Relaxed crystal structures

As2Te3 (C2/m), relaxed in rev-vdW-DF2:
{"group": "C2/m", "cell": {"a": 14.364, "b": 4.073, "c": 9.885, "beta": 96.17}, "sites": [["As", "4i", 0.1156, 0, 0.4448], ["As", "4i", 0.2989, 0, 0.8596], ["Te", "4i", 0.1238, 0, 0.9617], ["Te", "4i", 0.2808, 0, 0.3398], ["Te", "4i", 0.4701, 0, 0.7153]]}

InAs (F-43m), relaxed in rev-vdW-DF2:
{"group": "F-43m", "cell": {"a": 6.144}, "sites": [["In", "4a", 0, 0, 0], ["As", "4c", 0.25, 0.25, 0.25]]}

SrAgAs (P63/mmc), relaxed in rev-vdW-DF2:
{"group": "P6_3/mmc", "cell": {"a": 4.544, "c": 8.299}, "sites": [["Sr", "2a", 0, 0, 0], ["Ag", "2d", "1/3", "2/3", 0.75], ["As", "2c", "1/3", "2/3", 0.25]]}

SrCaAg2As2 (P-3m1), relaxed in rev-vdW-DF2:
{"group": "P-3m1", "cell": {"a": 4.503, "c": 7.973}, "sites": [["Ca", "1a", 0, 0, 0], ["Sr", "1b", 0, 0, 0.5], ["Ag", "2d", "1/3", "2/3", 0.7722], ["As", "2d", "1/3", "2/3", 0.2418]]}

ZnIn2SnAs4 (I-4), relaxed in rev-vdW-DF2:
{"group": "I-4", "cell": {"a": 6.032, "c": 12.024}, "sites": [["In", "2a", 0, 0, 0], ["In", "2c", 0, 0.5, 0.25], ["Zn", "2d", 0, 0.5, 0.75], ["Sn", "2b", 0, 0, 0.5], ["As", "8g", 0.2644, 0.2385, 0.1313]]}

CdIn2GeAs4 (I-4), relaxed in rev-vdW-DF2:
{"group": "I-4", "cell": {"a": 6.027, "c": 12.052}, "sites": [["In", "2a", 0, 0, 0], ["In", "2c", 0, 0.5, 0.25], ["Cd", "2d", 0, 0.5, 0.75], ["Ge", "2b", 0, 0, 0.5], ["As", "8g", 0.2664, 0.2639, 0.1213]]}

ZnIn2SnAs4 (I-42m), relaxed in rev-vdW-DF2:
{"group": "I-42m", "cell": {"a": 6.019, "c": 12.088}, "sites": [["Zn", "2a", 0, 0, 0], ["Sn", "2b", 0, 0, 0.5], ["In", "4d", 0, 0.5, 0.25], ["As", "8i", 0.2384, 0.2384, 0.1194]]}

CdZnSn2As4 (I-4), relaxed in rev-vdW-DF2:
{"group": "I-4", "cell": {"a": 6.023, "c": 12.016}, "sites": [["Sn", "2a", 0, 0, 0], ["Sn", "2c", 0, 0.5, 0.25], ["Zn", "2d", 0, 0.5, 0.75], ["Cd", "2b", 0, 0, 0.5], ["As", "8g", 0.2616, 0.2381, 0.1299]]}

Cd3ZnSn4As8 (P-4), relaxed in rev-vdW-DF2:
{"group": "P-4", "cell": {"a": 6.092, "c": 12.072}, "sites": [["Zn", "1a", 0, 0, 0], ["Cd", "1d", 0.5, 0.5, 0.5], ["Cd", "2g", 0, 0.5, 0.2444], ["Sn", "1b", 0, 0, 0.5], ["Sn", "1c", 0.5, 0.5, 0], ["Sn", "2g", 0, 0.5, 0.7532], ["As", "4h", 0.2414, 0.2386, 0.1181], ["As", "4h", 0.7491, 0.7498, 0.6271]]}

CdZnIn4Sn2As8 (P-42m), relaxed in rev-vdW-DF2:
{"group": "P-42m", "cell": {"a": 6.087, "c": 12.151}, "sites": [["Zn", "1a", 0, 0, 0], ["Sn", "1d", 0.5, 0.5, 0], ["Sn", "1c", 0, 0, 0.5], ["Cd", "1b", 0.5, 0.5, 0.5], ["In", "4m", 0, 0.5, 0.2459], ["As", "4n", 0.2401, 0.2401, 0.1175], ["As", "4n", 0.2505, 0.2505, 0.6262]]}

CdZnIn4Sn2As8 (P-42m), relaxed in HSE06+D3:
{"group": "P-42m", "cell": {"a": 5.977, "c": 11.881}, "sites": [["Zn", "1a", 0, 0, 0], ["Sn", "1d", 0.5, 0.5, 0], ["Sn", "1c", 0, 0, 0.5], ["Cd", "1b", 0.5, 0.5, 0.5], ["In", "4m", 0, 0.5, 0.2459], ["As", "4n", 0.2418, 0.2418, 0.1176], ["As", "4n", 0.249, 0.249, 0.6263]]}

CdZnIn4Sn2As8 (P-4), relaxed in rev-vdW-DF2:
{"group": "P-4", "cell": {"a": 6.082, "c": 12.156}, "sites": [["Zn", "1a", 0, 0, 0], ["Cd", "1d", 0.5, 0.5, 0.5], ["In", "2g", 0, 0.5, 0.2448], ["In", "1b", 0, 0, 0.5], ["In", "1c", 0.5, 0.5, 0], ["Sn", "2g", 0, 0.5, 0.7546], ["As", "4h", 0.2403, 0.2368, 0.1161], ["As", "4h", 0.7492, 0.7465, 0.6265]]}

CdZnIn4Sn2As8 (C2), relaxed in rev-vdW-DF2:
{"group": "C2", "cell": {"a": 13.576, "b": 6.085, "c": 12.173, "beta": 116.61}, "sites": [["Zn", "2a", 0, 0, 0], ["Cd", "2b", 0, -0.0026, 0.5], ["Sn", "4c", 0.0003, 0.4988, 0.2451], ["In", "4c", 0.2483, -0.0011, 0.3714], ["In", "4c", 0.2516, -0.0007, 0.8786], ["As", "4c", 0.1194, 0.2379, 0.1767], ["As", "4c", 0.8815, 0.7639, 0.0595], ["As", "4c", 0.1241, 0.2495, 0.6897], ["As", "4c", 0.8748, 0.7441, 0.5637]]}
